Relaxed structures: Fm-3m CaO(100) on Ia-3 Lu2O3(100)

9 cells of CaO(100) on 1 of Lu2O3(100), with [01-1] along [001]; the film is strained by +0.7% and +0.7% in the plane and −0.1% along its normal. The learned potential PET-MAD placed the film on the substrate, for up to three pairs of terminations. DFT then relaxed up to 6 Å on each side of the interface, with the rest of the substrate held and the rest of the film rigid, and the same atoms of each slab alone.

The interface (72 Ca, 64 Lu and 168 O atoms), relaxed in r2SCAN+rVV10:
304
Lattice="10.2395 0 0 0 10.2395 0 0 0 53.76" pbc="T T F"
O 8.641 6.395 6.856
Lu 4.771 7.437 8.062
Lu 9.754 7.615 8.063
Lu 7.916 5.096 8.312
Lu 2.535 0.127 8.398
O 1.357 8.552 8.793
O 3.85 1.578 9.032
O 6.37 6.756 9.012
O 9.248 3.618 9.071
O 3.634 6.191 9.12
O 8.786 9.011 9.146
O 4.071 9.027 9.156
O 6.956 0.855 9.284
O 6.459 3.995 9.501
O 1.242 1.13 9.593
O 9.104 6.34 9.628
Lu 7.758 2.461 10.246
Lu 5.287 0.431 10.287
Lu 5.215 5.334 10.475
Lu 2.547 7.615 10.46
Lu 7.63 7.798 10.501
Lu 10.178 9.929 10.465
Lu 2.668 2.428 10.557
Lu 10.121 4.731 10.612
O 4.031 3.875 11.519
O 1.131 6.339 11.466
O 6.14 9.032 11.513
O 9.194 1.216 11.55
O 3.576 1.097 11.849
O 1.256 3.55 11.844
O 6.685 6.244 11.834
O 1.57 9.105 11.774
O 6.373 1.624 11.921
O 8.688 4.011 11.895
O 3.877 6.683 11.936
O 8.98 8.693 11.985
Lu 7.64 0.053 12.715
Lu 2.584 5.116 12.726
Lu 4.822 2.536 13.066
Lu 9.899 2.548 13.074
Lu 0.331 7.689 13.058
Lu 5.445 7.681 13.057
Lu 7.667 5.125 13.413
Lu 2.564 10.225 13.393
O 1.23 1.562 14.199
O 6.349 3.558 14.199
O 9.01 6.682 14.199
O 3.89 8.678 14.199
O 8.678 1.11 14.319
O 3.558 4.01 14.319
O 1.562 6.229 14.319
O 6.682 9.13 14.319
O 4.01 1.23 14.652
O 9.13 3.89 14.652
O 6.229 6.349 14.652
O 1.11 9.01 14.652
Lu 0 0.339 15.649
Lu 2.56 2.56 15.649
Lu 7.68 2.56 15.649
Lu 5.12 4.78 15.649
Lu 0 5.459 15.649
Lu 2.56 7.68 15.649
Lu 7.68 7.68 15.649
Lu 5.12 9.9 15.649
O 6.229 1.23 16.647
O 1.11 3.89 16.647
O 4.01 6.349 16.647
O 9.13 9.01 16.647
O 1.562 1.11 16.98
O 6.682 4.01 16.98
O 8.678 6.229 16.98
O 3.558 9.13 16.98
O 9.01 1.562 17.1
O 3.89 3.558 17.1
O 1.23 6.682 17.1
O 6.349 8.678 17.1
Lu 7.68 0 17.87
Lu 2.56 5.12 17.87
Lu 0.339 2.56 18.209
Lu 5.459 2.56 18.209
Lu 4.78 7.68 18.209
Lu 9.9 7.68 18.209
Lu 2.56 0 18.549
Lu 7.68 5.12 18.549
O 3.89 1.562 19.319
O 9.01 3.558 19.319
O 6.349 6.682 19.319
O 1.23 8.678 19.319
O 6.682 1.11 19.439
O 1.562 4.01 19.439
O 3.558 6.229 19.439
O 8.678 9.13 19.439
O 1.11 1.23 19.771
O 6.229 3.89 19.771
O 9.13 6.349 19.771
O 4.01 9.01 19.771
Lu 5.12 0.339 20.769
Lu 2.56 2.56 20.769
Lu 7.68 2.56 20.769
Lu 0 4.78 20.769
Lu 5.12 5.459 20.769
Lu 2.56 7.68 20.769
Lu 7.68 7.68 20.769
Lu 0 9.9 20.769
O 9.13 1.23 21.767
O 4.01 3.89 21.767
O 1.11 6.349 21.767
O 6.229 9.01 21.767
O 3.558 1.11 22.099
O 8.678 4.01 22.099
O 6.682 6.229 22.099
O 1.562 9.13 22.099
O 6.349 1.562 22.219
O 1.23 3.558 22.219
O 3.89 6.682 22.219
O 9.01 8.678 22.219
Lu 7.688 0.014 22.981
Lu 2.537 5.138 23.019
Lu 4.756 2.569 23.313
Lu 9.92 2.574 23.349
Lu 5.423 7.707 23.288
Lu 0.351 7.696 23.361
Lu 2.522 0.043 23.663
Lu 7.725 5.168 23.657
O 6.354 3.622 24.329
O 3.855 8.726 24.375
O 1.216 1.588 24.511
O 3.545 3.992 24.541
O 6.652 9.155 24.539
O 8.677 1.121 24.58
O 1.577 6.31 24.563
O 9.007 6.718 24.577
O 6.24 6.392 24.804
O 3.994 1.253 24.882
O 9.17 3.907 24.92
O 1.054 9.092 24.883
Lu 7.638 2.637 25.754
Lu 5.1 4.881 25.762
Lu 7.556 7.791 25.811
Lu 2.532 7.838 25.93
Lu 4.978 9.866 25.894
Lu 10.215 0.339 25.985
Lu 2.564 2.531 25.957
Lu 0.01 5.622 26.056
O 1.352 4.12 26.743
O 4.02 6.437 26.777
O 8.952 9.056 26.817
O 6.14 1.2 26.89
O 6.601 4.051 27.05
O 3.479 9.249 27.178
O 3.94 3.651 27.288
O 6.252 8.602 27.286
O 1.256 1.439 27.377
O 8.7 1.656 27.421
O 1.281 6.879 27.405
O 9.184 4.912 27.741
Lu 10.13 3.065 27.907
Lu 2.701 5.363 27.85
Lu 7.518 10.14 27.9
Lu 5.571 2.763 28.13
Ca 4.607 8.131 28.844
Ca 1.18 8.063 29.552
Ca 8.112 4.952 29.721
Ca 1.518 1.121 29.845
O 2.956 6.179 29.837
O 6.68 10.075 29.896
O 10.033 3.004 30.025
O 6.438 3.026 30.066
O 6.435 6.448 30.148
O 9.793 9.848 30.084
O 3.244 2.921 30.153
Ca 8.148 8.086 30.221
O 3.064 9.72 30.178
Ca 8.327 1.434 30.316
Ca 4.78 4.81 30.322
O 9.848 6.5 30.311
Ca 4.676 1.048 30.358
Ca 1.17 4.805 30.39
O 1.343 1.304 32.483
O 4.792 1.272 32.541
O 8.184 1.346 32.528
Ca 3.039 2.959 32.514
Ca 6.493 3.059 32.536
O 4.742 4.74 32.53
O 8.176 4.69 32.526
Ca 3.06 6.529 32.514
Ca 6.438 6.473 32.501
O 8.139 8.171 32.511
Ca 3.013 9.716 32.492
Ca 9.955 9.814 32.469
Ca 9.892 3.019 32.572
O 1.348 4.716 32.553
Ca 9.838 6.468 32.569
O 1.339 8.1 32.585
Ca 6.441 9.791 32.561
O 4.767 8.134 32.653
Ca 1.343 1.308 34.913
Ca 4.756 1.308 34.913
Ca 8.169 1.308 34.913
O 3.05 3.014 34.913
O 6.463 3.014 34.913
O 9.876 3.014 34.913
Ca 1.343 4.721 34.913
Ca 4.756 4.721 34.913
Ca 8.169 4.721 34.913
O 3.05 6.428 34.913
O 6.463 6.428 34.913
O 9.876 6.428 34.913
Ca 1.343 8.134 34.913
Ca 4.756 8.134 34.913
Ca 8.169 8.134 34.913
O 3.05 9.841 34.913
O 6.463 9.841 34.913
O 9.876 9.841 34.913
O 1.343 1.308 37.307
O 4.756 1.308 37.307
O 8.169 1.308 37.307
Ca 3.05 3.014 37.307
Ca 6.463 3.014 37.307
Ca 9.876 3.014 37.307
O 1.343 4.721 37.307
O 4.756 4.721 37.307
O 8.169 4.721 37.307
Ca 3.05 6.428 37.307
Ca 6.463 6.428 37.307
Ca 9.876 6.428 37.307
O 1.343 8.134 37.307
O 4.756 8.134 37.307
O 8.169 8.134 37.307
Ca 3.05 9.841 37.307
Ca 6.463 9.841 37.307
Ca 9.876 9.841 37.307
Ca 1.343 1.308 39.702
Ca 4.756 1.308 39.702
Ca 8.169 1.308 39.702
O 3.05 3.014 39.702
O 6.463 3.014 39.702
O 9.876 3.014 39.702
Ca 1.343 4.721 39.702
Ca 4.756 4.721 39.702
Ca 8.169 4.721 39.702
O 3.05 6.428 39.702
O 6.463 6.428 39.702
O 9.876 6.428 39.702
Ca 1.343 8.134 39.702
Ca 4.756 8.134 39.702
Ca 8.169 8.134 39.702
O 3.05 9.841 39.702
O 6.463 9.841 39.702
O 9.876 9.841 39.702
O 1.343 1.308 42.096
O 4.756 1.308 42.096
O 8.169 1.308 42.096
Ca 3.05 3.014 42.096
Ca 6.463 3.014 42.096
Ca 9.876 3.014 42.096
O 1.343 4.721 42.096
O 4.756 4.721 42.096
O 8.169 4.721 42.096
Ca 3.05 6.428 42.096
Ca 6.463 6.428 42.096
Ca 9.876 6.428 42.096
O 1.343 8.134 42.096
O 4.756 8.134 42.096
O 8.169 8.134 42.096
Ca 3.05 9.841 42.096
Ca 6.463 9.841 42.096
Ca 9.876 9.841 42.096
Ca 1.344 1.307 44.48
Ca 4.757 1.307 44.48
Ca 8.171 1.307 44.48
O 3.048 3.014 44.472
O 6.462 3.014 44.472
O 9.875 3.014 44.472
Ca 1.344 4.72 44.48
Ca 4.757 4.72 44.48
Ca 8.171 4.72 44.48
O 3.048 6.427 44.472
O 6.462 6.427 44.472
O 9.875 6.427 44.472
Ca 1.344 8.133 44.48
Ca 4.757 8.133 44.48
Ca 8.171 8.133 44.48
O 3.048 9.84 44.472
O 6.462 9.84 44.472
O 9.875 9.84 44.472
O 1.342 1.305 46.807
O 4.756 1.305 46.807
O 8.169 1.305 46.807
Ca 3.051 3.012 46.836
Ca 6.464 3.012 46.836
Ca 9.877 3.012 46.836
O 1.342 4.718 46.807
O 4.756 4.718 46.807
O 8.169 4.718 46.807
Ca 3.051 6.425 46.836
Ca 6.464 6.425 46.836
Ca 9.877 6.425 46.836
O 1.342 8.131 46.807
O 4.756 8.131 46.807
O 8.169 8.131 46.807
Ca 3.051 9.838 46.836
Ca 6.464 9.838 46.836
Ca 9.877 9.838 46.836

The strained slab of Fm-3m CaO(100) alone (72 Ca and 72 O atoms), relaxed in r2SCAN+rVV10:
144
Lattice="10.2395 0 0 0 10.2395 0 0 0 30.24" pbc="T T F"
Ca 1.288 1.416 6.799
Ca 4.701 1.416 6.799
Ca 8.114 1.416 6.799
O 2.994 3.123 6.819
O 6.407 3.123 6.819
O 9.82 3.123 6.819
Ca 1.288 4.829 6.799
Ca 4.701 4.829 6.799
Ca 8.114 4.829 6.799
O 2.994 6.536 6.819
O 6.407 6.536 6.819
O 9.82 6.536 6.819
Ca 1.288 8.242 6.799
Ca 4.701 8.242 6.799
Ca 8.114 8.242 6.799
O 2.994 9.949 6.819
O 6.407 9.949 6.819
O 9.82 9.949 6.819
O 1.287 1.417 9.139
O 4.7 1.417 9.139
O 8.114 1.417 9.139
Ca 2.994 3.123 9.149
Ca 6.407 3.123 9.149
Ca 9.82 3.123 9.149
O 1.287 4.83 9.139
O 4.7 4.83 9.139
O 8.114 4.83 9.139
Ca 2.994 6.536 9.149
Ca 6.407 6.536 9.149
Ca 9.82 6.536 9.149
O 1.287 8.243 9.139
O 4.7 8.243 9.139
O 8.114 8.243 9.139
Ca 2.994 9.949 9.149
Ca 6.407 9.949 9.149
Ca 9.82 9.949 9.149
Ca 1.288 1.417 11.529
Ca 4.701 1.417 11.529
Ca 8.114 1.417 11.529
O 2.994 3.124 11.529
O 6.407 3.124 11.529
O 9.82 3.124 11.529
Ca 1.288 4.83 11.529
Ca 4.701 4.83 11.529
Ca 8.114 4.83 11.529
O 2.994 6.537 11.529
O 6.407 6.537 11.529
O 9.82 6.537 11.529
Ca 1.288 8.243 11.529
Ca 4.701 8.243 11.529
Ca 8.114 8.243 11.529
O 2.994 9.95 11.529
O 6.407 9.95 11.529
O 9.82 9.95 11.529
O 1.288 1.417 13.923
O 4.701 1.417 13.923
O 8.114 1.417 13.923
Ca 2.994 3.124 13.923
Ca 6.407 3.124 13.923
Ca 9.82 3.124 13.923
O 1.288 4.83 13.923
O 4.701 4.83 13.923
O 8.114 4.83 13.923
Ca 2.994 6.537 13.923
Ca 6.407 6.537 13.923
Ca 9.82 6.537 13.923
O 1.288 8.243 13.923
O 4.701 8.243 13.923
O 8.114 8.243 13.923
Ca 2.994 9.95 13.923
Ca 6.407 9.95 13.923
Ca 9.82 9.95 13.923
Ca 1.288 1.417 16.318
Ca 4.701 1.417 16.318
Ca 8.114 1.417 16.318
O 2.994 3.124 16.318
O 6.407 3.124 16.318
O 9.82 3.124 16.318
Ca 1.288 4.83 16.318
Ca 4.701 4.83 16.318
Ca 8.114 4.83 16.318
O 2.994 6.537 16.318
O 6.407 6.537 16.318
O 9.82 6.537 16.318
Ca 1.288 8.243 16.318
Ca 4.701 8.243 16.318
Ca 8.114 8.243 16.318
O 2.994 9.95 16.318
O 6.407 9.95 16.318
O 9.82 9.95 16.318
O 1.288 1.417 18.712
O 4.701 1.417 18.712
O 8.114 1.417 18.712
Ca 2.994 3.124 18.712
Ca 6.407 3.124 18.712
Ca 9.82 3.124 18.712
O 1.288 4.83 18.712
O 4.701 4.83 18.712
O 8.114 4.83 18.712
Ca 2.994 6.537 18.712
Ca 6.407 6.537 18.712
Ca 9.82 6.537 18.712
O 1.288 8.243 18.712
O 4.701 8.243 18.712
O 8.114 8.243 18.712
Ca 2.994 9.95 18.712
Ca 6.407 9.95 18.712
Ca 9.82 9.95 18.712
Ca 1.289 1.417 21.096
Ca 4.702 1.417 21.096
Ca 8.115 1.417 21.096
O 2.993 3.123 21.087
O 6.406 3.123 21.087
O 9.819 3.123 21.087
Ca 1.289 4.83 21.096
Ca 4.702 4.83 21.096
Ca 8.115 4.83 21.096
O 2.993 6.537 21.087
O 6.406 6.537 21.087
O 9.819 6.537 21.087
Ca 1.289 8.243 21.096
Ca 4.702 8.243 21.096
Ca 8.115 8.243 21.096
O 2.993 9.95 21.087
O 6.406 9.95 21.087
O 9.819 9.95 21.087
O 1.287 1.414 23.423
O 4.7 1.414 23.423
O 8.113 1.414 23.423
O 1.287 4.827 23.423
O 4.7 4.827 23.423
O 8.113 4.827 23.423
O 1.287 8.24 23.423
O 4.7 8.24 23.423
O 8.113 8.24 23.423
Ca 2.995 3.121 23.452
Ca 6.408 3.121 23.452
Ca 9.821 3.121 23.452
Ca 2.995 6.534 23.452
Ca 6.408 6.534 23.452
Ca 9.821 6.534 23.452
Ca 2.995 9.947 23.452
Ca 6.408 9.947 23.452
Ca 9.821 9.947 23.452

The interface (72 Ca, 64 Lu and 168 O atoms), relaxed in r2SCAN+rVV10:
304
Lattice="10.2395 0 0 0 10.2395 0 0 0 56" pbc="T T F"
O 6.517 3.846 7.531
O 8.832 6.405 7.528
Lu 7.676 5.127 8.671
Lu 5.659 2.553 8.764
Lu 9.704 7.688 8.767
Lu 2.559 0.004 9.157
O 3.798 1.747 9.552
O 1.325 8.504 9.552
O 6.686 1.093 9.841
O 9.054 3.707 9.825
O 6.299 6.54 9.822
O 8.674 9.147 9.839
O 1.27 1.055 10.332
O 3.849 9.192 10.332
O 6.228 3.75 10.37
O 9.127 6.491 10.368
Lu 7.818 2.479 11.064
Lu 7.538 7.766 11.062
Lu 5.226 0.359 11.173
Lu 10.132 9.886 11.173
Lu 2.593 2.447 11.258
Lu 9.99 4.841 11.29
Lu 5.369 5.402 11.29
Lu 2.527 7.798 11.259
O 3.978 3.891 12.209
O 1.143 6.353 12.208
O 9.189 1.201 12.255
O 6.17 9.043 12.255
O 3.575 1.12 12.538
O 1.203 3.571 12.505
O 3.92 6.671 12.504
O 1.545 9.122 12.538
O 8.62 3.979 12.619
O 6.742 6.266 12.618
O 6.389 1.565 12.685
O 8.974 8.679 12.684
Lu 2.561 5.123 13.396
Lu 7.679 0.001 13.467
Lu 4.814 2.562 13.776
Lu 9.9 2.554 13.784
Lu 0.304 7.681 13.776
Lu 5.458 7.688 13.783
Lu 2.559 0 14.131
Lu 7.678 5.121 14.171
O 1.23 1.562 14.919
O 6.349 3.558 14.919
O 9.01 6.682 14.919
O 3.89 8.678 14.919
O 8.678 1.11 15.039
O 3.558 4.01 15.039
O 1.562 6.229 15.039
O 6.682 9.13 15.039
O 4.01 1.23 15.371
O 9.13 3.89 15.371
O 6.229 6.349 15.371
O 1.11 9.01 15.371
Lu 0 0.339 16.369
Lu 2.56 2.56 16.369
Lu 7.68 2.56 16.369
Lu 5.12 4.78 16.369
Lu 0 5.459 16.369
Lu 2.56 7.68 16.369
Lu 7.68 7.68 16.369
Lu 5.12 9.9 16.369
O 6.229 1.23 17.367
O 1.11 3.89 17.367
O 4.01 6.349 17.367
O 9.13 9.01 17.367
O 1.562 1.11 17.699
O 6.682 4.01 17.699
O 8.678 6.229 17.699
O 3.558 9.13 17.699
O 9.01 1.562 17.819
O 3.89 3.558 17.819
O 1.23 6.682 17.819
O 6.349 8.678 17.819
Lu 7.68 0 18.589
Lu 2.56 5.12 18.589
Lu 0.339 2.56 18.929
Lu 5.459 2.56 18.929
Lu 4.78 7.68 18.929
Lu 9.9 7.68 18.929
Lu 2.56 0 19.268
Lu 7.68 5.12 19.268
O 3.89 1.562 20.038
O 9.01 3.558 20.038
O 6.349 6.682 20.038
O 1.23 8.678 20.038
O 6.682 1.11 20.159
O 1.562 4.01 20.159
O 3.558 6.229 20.159
O 8.678 9.13 20.159
O 1.11 1.23 20.491
O 6.229 3.89 20.491
O 9.13 6.349 20.491
O 4.01 9.01 20.491
Lu 5.12 0.339 21.489
Lu 2.56 2.56 21.489
Lu 7.68 2.56 21.489
Lu 0 4.78 21.489
Lu 5.12 5.459 21.489
Lu 2.56 7.68 21.489
Lu 7.68 7.68 21.489
Lu 0 9.9 21.489
O 9.13 1.23 22.487
O 4.01 3.89 22.487
O 1.11 6.349 22.487
O 6.229 9.01 22.487
O 3.558 1.11 22.819
O 8.678 4.01 22.819
O 6.682 6.229 22.819
O 1.562 9.13 22.819
O 6.349 1.562 22.939
O 1.23 3.558 22.939
O 3.89 6.682 22.939
O 9.01 8.678 22.939
Lu 2.553 5.121 23.65
Lu 7.675 0.001 23.697
Lu 4.783 2.538 24.035
Lu 9.93 2.558 24.053
Lu 0.334 7.685 24.068
Lu 5.439 7.694 24.078
Lu 7.713 5.162 24.45
Lu 2.565 10.219 24.38
O 1.249 1.527 25.119
O 3.507 3.968 25.161
O 1.598 6.242 25.21
O 3.87 8.673 25.186
O 8.688 1.11 25.273
O 6.355 3.603 25.254
O 6.66 9.162 25.312
O 9.044 6.71 25.398
O 4.073 1.173 25.543
O 9.103 3.893 25.613
O 6.315 6.402 25.63
O 1.048 9.021 25.581
Lu 4.93 4.856 26.395
Lu 7.718 2.434 26.528
Lu 0.242 5.375 26.532
Lu 0.042 0.32 26.643
Lu 2.676 2.438 26.629
Lu 7.636 7.908 26.643
Lu 2.449 7.746 26.716
Lu 5.027 9.898 26.71
O 1.18 3.728 27.418
O 4.007 6.45 27.396
O 6.367 1.137 27.506
O 8.923 9.257 27.643
O 4.102 3.572 27.778
O 1.595 1.032 27.882
O 1.231 6.5 27.978
O 3.504 9.101 28.006
O 8.994 1.807 28.175
O 6.307 8.619 28.258
Lu 2.724 4.968 28.627
Lu 7.614 0.21 28.838
Lu 0.652 2.303 29.135
Lu 4.521 7.746 29.158
O 1.85 3.737 30.019
O 3.89 5.975 30.031
O 7.453 0.808 30.982
O 0.515 1.192 31.223
O 4.137 8.195 31.399
Ca 2.325 9.593 31.527
Ca 5.565 2.755 31.638
Ca 2.151 5.885 31.594
Ca 5.519 6.003 31.707
Ca 9.175 9.467 31.696
Ca 9.016 2.823 31.776
O 7.295 4.4 31.779
Ca 9.019 6.166 31.771
O 0.584 7.871 31.79
O 7.411 7.889 31.797
Ca 5.758 9.625 31.8
O 4.006 1.033 31.852
Ca 2.349 2.723 31.851
O 0.26 4.497 32.01
O 4.021 4.267 32.084
O 9.088 9.621 34.047
Ca 3.963 1.028 34.125
O 5.736 2.661 34.133
O 9.035 2.653 34.098
Ca 7.326 4.443 34.107
O 2.273 6.164 34.106
O 5.623 6.18 34.12
Ca 0.583 7.834 34.072
Ca 7.361 7.832 34.106
Ca 3.94 7.866 34.068
O 2.245 9.577 34.053
O 5.694 9.575 34.128
Ca 0.557 1.023 34.151
Ca 7.372 1.019 34.228
O 2.193 2.694 34.204
Ca 3.943 4.441 34.211
Ca 0.514 4.457 34.17
O 9.03 6.172 34.16
O 0.538 1.025 36.514
O 3.951 1.025 36.514
O 7.364 1.025 36.514
Ca 2.244 2.732 36.514
Ca 5.658 2.732 36.514
Ca 9.071 2.732 36.514
O 0.538 4.438 36.514
O 3.951 4.438 36.514
O 7.364 4.438 36.514
Ca 2.244 6.145 36.514
Ca 5.658 6.145 36.514
Ca 9.071 6.145 36.514
O 0.538 7.851 36.514
O 3.951 7.851 36.514
O 7.364 7.851 36.514
Ca 2.244 9.558 36.514
Ca 5.658 9.558 36.514
Ca 9.071 9.558 36.514
Ca 0.538 1.025 38.908
Ca 3.951 1.025 38.908
Ca 7.364 1.025 38.908
O 2.244 2.732 38.908
O 5.658 2.732 38.908
O 9.071 2.732 38.908
Ca 0.538 4.438 38.908
Ca 3.951 4.438 38.908
Ca 7.364 4.438 38.908
O 2.244 6.145 38.908
O 5.658 6.145 38.908
O 9.071 6.145 38.908
Ca 0.538 7.851 38.908
Ca 3.951 7.851 38.908
Ca 7.364 7.851 38.908
O 2.244 9.558 38.908
O 5.658 9.558 38.908
O 9.071 9.558 38.908
O 0.538 1.025 41.303
O 3.951 1.025 41.303
O 7.364 1.025 41.303
Ca 2.244 2.732 41.303
Ca 5.658 2.732 41.303
Ca 9.071 2.732 41.303
O 0.538 4.438 41.303
O 3.951 4.438 41.303
O 7.364 4.438 41.303
Ca 2.244 6.145 41.303
Ca 5.658 6.145 41.303
Ca 9.071 6.145 41.303
O 0.538 7.851 41.303
O 3.951 7.851 41.303
O 7.364 7.851 41.303
Ca 2.244 9.558 41.303
Ca 5.658 9.558 41.303
Ca 9.071 9.558 41.303
Ca 0.538 1.025 43.697
Ca 3.951 1.025 43.697
Ca 7.364 1.025 43.697
O 2.244 2.732 43.697
O 5.658 2.732 43.697
O 9.071 2.732 43.697
Ca 0.538 4.438 43.697
Ca 3.951 4.438 43.697
Ca 7.364 4.438 43.697
O 2.244 6.145 43.697
O 5.658 6.145 43.697
O 9.071 6.145 43.697
Ca 0.538 7.851 43.697
Ca 3.951 7.851 43.697
Ca 7.364 7.851 43.697
O 2.244 9.558 43.697
O 5.658 9.558 43.697
O 9.071 9.558 43.697
O 0.536 1.024 46.072
O 3.95 1.024 46.072
O 7.363 1.024 46.072
Ca 2.245 2.731 46.081
Ca 5.659 2.731 46.081
Ca 9.072 2.731 46.081
O 0.536 4.438 46.072
O 3.95 4.438 46.072
O 7.363 4.438 46.072
Ca 2.245 6.144 46.081
Ca 5.659 6.144 46.081
Ca 9.072 6.144 46.081
O 0.536 7.851 46.072
O 3.95 7.851 46.072
O 7.363 7.851 46.072
Ca 2.245 9.557 46.081
Ca 5.659 9.557 46.081
Ca 9.072 9.557 46.081
Ca 0.539 1.022 48.437
Ca 3.952 1.022 48.437
Ca 7.365 1.022 48.437
O 2.244 2.728 48.408
O 5.657 2.728 48.408
O 9.07 2.728 48.408
Ca 0.539 4.435 48.437
Ca 3.952 4.435 48.437
Ca 7.365 4.435 48.437
O 2.244 6.142 48.408
O 5.657 6.142 48.408
O 9.07 6.142 48.408
Ca 0.539 7.848 48.437
Ca 3.952 7.848 48.437
Ca 7.365 7.848 48.437
O 2.244 9.555 48.408
O 5.657 9.555 48.408
O 9.07 9.555 48.408
